Relaxed structures: F-43m AlP(100) on I-42m Cu2ZnGeSe4(001)

2 cells of AlP(100) on 1 of Cu2ZnGeSe4(001), with [001] along [100]; the film is strained by +1.8% and +1.8% in the plane and −1.8% along its normal. The learned potential PET-MAD placed the film on the substrate, for up to three pairs of terminations. DFT then relaxed up to 6 Å on each side of the interface, with the rest of the substrate held and the rest of the film rigid, and the same atoms of each slab alone.

The interface (14 Al, 8 Cu, 4 Ge, 14 P, 16 Se and 4 Zn atoms), relaxed in r2SCAN+rVV10:
60
Lattice="5.5615 0 0 0 5.5615 0 0 0 51.84" pbc="T T F"
Cu 2.776 0.016 6.619
Se 4.402 1.509 6.808
Se 1.171 4.062 6.808
Zn 2.779 2.779 8.22
Ge 5.56 5.56 8.28
Se 1.375 1.36 9.717
Se 4.185 4.201 9.717
Cu 2.781 0 11.059
Cu 0 2.781 11.059
Se 4.144 1.417 12.404
Se 1.417 4.144 12.404
Zn 0 0 13.843
Ge 2.781 2.781 13.843
Se 1.417 1.417 15.282
Se 4.144 4.144 15.282
Cu 2.781 0 16.627
Cu 0 2.781 16.627
Se 4.198 1.363 17.972
Se 1.363 4.198 17.972
Ge 0 0 19.411
Zn 2.781 2.781 19.411
Se 1.363 1.363 20.85
Se 4.198 4.198 20.85
Cu 2.782 0.001 22.179
Cu 0.001 2.782 22.202
Se 4.132 1.412 23.529
Se 1.425 4.157 23.529
Zn 5.559 0.004 24.954
Ge 2.778 2.784 24.985
Se 1.41 1.379 26.422
Se 4.141 4.195 26.422
Cu 2.776 0.007 27.918
Al 5.556 2.788 27.976
P 4.147 1.349 29.075
P 1.402 4.228 29.075
Al 5.556 0.008 30.439
Al 2.775 2.789 30.407
P 1.395 1.399 31.766
P 4.155 4.178 31.766
Al 2.775 0.008 33.113
Al 5.556 2.789 33.104
P 4.166 1.397 34.452
P 1.386 4.178 34.452
Al 5.557 0.007 35.794
Al 2.776 2.788 35.794
P 1.386 1.397 37.136
P 4.166 4.178 37.136
Al 2.776 0.007 38.478
Al 5.557 2.788 38.478
P 4.166 1.397 39.819
P 1.386 4.178 39.819
Al 2.779 2.788 41.146
Al 0.001 0.01 41.174
P 1.4 1.415 42.503
P 4.155 4.168 42.497
Al 2.778 0.009 43.866
Al 5.557 2.793 43.869
Al 2.771 2.785 45.11
P 4.323 1.247 45.243
P 1.232 4.337 45.244

The strained slab of F-43m AlP(100) alone (14 Al and 14 P atoms), relaxed in r2SCAN+rVV10:
28
Lattice="5.5615 0 0 0 5.5615 0 0 0 30.24" pbc="T T F"
P 4.005 1.237 6.995
Al 5.558 2.788 7.009
P 1.547 4.341 6.994
Al 5.554 0.007 8.389
Al 2.775 2.788 8.389
P 1.375 1.406 9.758
P 4.172 4.17 9.758
Al 2.775 0.008 11.089
Al 5.555 2.789 11.106
P 4.166 1.397 12.438
P 1.386 4.178 12.438
Al 5.557 0.007 13.78
Al 2.776 2.788 13.78
P 1.386 1.397 15.122
P 4.166 4.178 15.122
Al 2.776 0.007 16.464
Al 5.557 2.788 16.464
P 4.166 1.397 17.806
P 1.386 4.178 17.806
Al 2.779 2.788 19.132
Al 0.001 0.01 19.161
P 1.4 1.415 20.489
P 4.155 4.168 20.484
Al 2.778 0.009 21.853
Al 5.557 2.793 21.856
Al 2.771 2.785 23.097
P 4.323 1.247 23.23
P 1.232 4.337 23.231

The interface (14 Al, 8 Cu, 4 Ge, 14 P, 16 Se and 4 Zn atoms), relaxed in r2SCAN+rVV10:
60
Lattice="5.5615 0 0 0 5.5615 0 0 0 56" pbc="T T F"
Cu 2.776 0.016 7.275
Se 4.402 1.509 7.464
Se 1.171 4.062 7.464
Zn 2.779 2.779 8.876
Ge 5.56 5.56 8.936
Se 1.375 1.36 10.373
Se 4.185 4.201 10.373
Cu 2.781 0 11.715
Cu 0 2.781 11.715
Se 4.144 1.417 13.06
Se 1.417 4.144 13.06
Zn 0 0 14.499
Ge 2.781 2.781 14.499
Se 1.417 1.417 15.939
Se 4.144 4.144 15.939
Cu 2.781 0 17.283
Cu 0 2.781 17.283
Se 4.198 1.363 18.628
Se 1.363 4.198 18.628
Ge 0 0 20.067
Zn 2.781 2.781 20.067
Se 1.363 1.363 21.507
Se 4.198 4.198 21.507
Cu 2.783 0.001 22.87
Cu 0.004 2.783 22.855
Se 4.152 1.424 24.185
Se 1.397 4.158 24.192
Ge 2.774 2.796 25.63
Zn 0.005 0.019 25.697
Se 1.518 1.388 27.085
Se 4.008 4.244 27.066
Cu 5.218 2.472 28.007
P 4.35 1.068 29.479
Al 0.065 0.286 31.149
Al 3.552 2.343 31.147
P 1.784 1.348 32.373
P 4.576 4.101 32.361
Al 0.395 2.725 33.737
Al 3.16 5.482 33.711
P 4.555 1.319 35.057
P 1.781 4.11 35.074
Al 3.166 2.714 36.41
Al 0.385 5.495 36.41
P 1.776 1.323 37.752
P 4.557 4.104 37.752
Al 0.385 2.714 39.094
Al 3.166 5.495 39.094
P 4.557 1.323 40.436
P 1.776 4.104 40.436
Al 3.166 2.714 41.778
Al 0.385 5.495 41.778
P 1.774 1.326 43.136
P 4.556 4.103 43.093
Al 3.191 5.473 44.446
Al 0.361 2.741 44.453
P 4.554 1.323 45.805
P 1.777 4.111 45.804
Al 0.753 0.303 47.043
Al 2.803 2.353 47.041
P 1.746 1.362 48.725

The strained slab of F-43m AlP(100) alone (14 Al and 14 P atoms), relaxed in r2SCAN+rVV10:
28
Lattice="5.5615 0 0 0 5.5615 0 0 0 33.6" pbc="T T F"
P 4.535 1.325 7.166
Al 0.012 0.311 8.824
Al 3.522 2.364 8.825
P 1.766 1.338 10.07
P 4.55 4.117 10.071
Al 0.392 2.741 11.432
Al 3.14 5.49 11.43
P 4.548 1.333 12.762
P 1.768 4.115 12.785
Al 3.157 2.723 14.114
Al 0.376 5.503 14.114
P 1.767 1.332 15.456
P 4.547 4.113 15.456
Al 0.376 2.723 16.798
Al 3.157 5.503 16.798
P 4.547 1.332 18.14
P 1.767 4.113 18.14
Al 3.157 2.723 19.482
Al 0.376 5.503 19.482
P 1.764 1.335 20.84
P 4.547 4.112 20.797
Al 0.352 2.75 22.157
Al 3.182 5.482 22.15
P 4.545 1.332 23.509
P 1.768 4.12 23.508
Al 0.744 0.312 24.747
Al 2.794 2.362 24.745
P 1.737 1.371 26.429
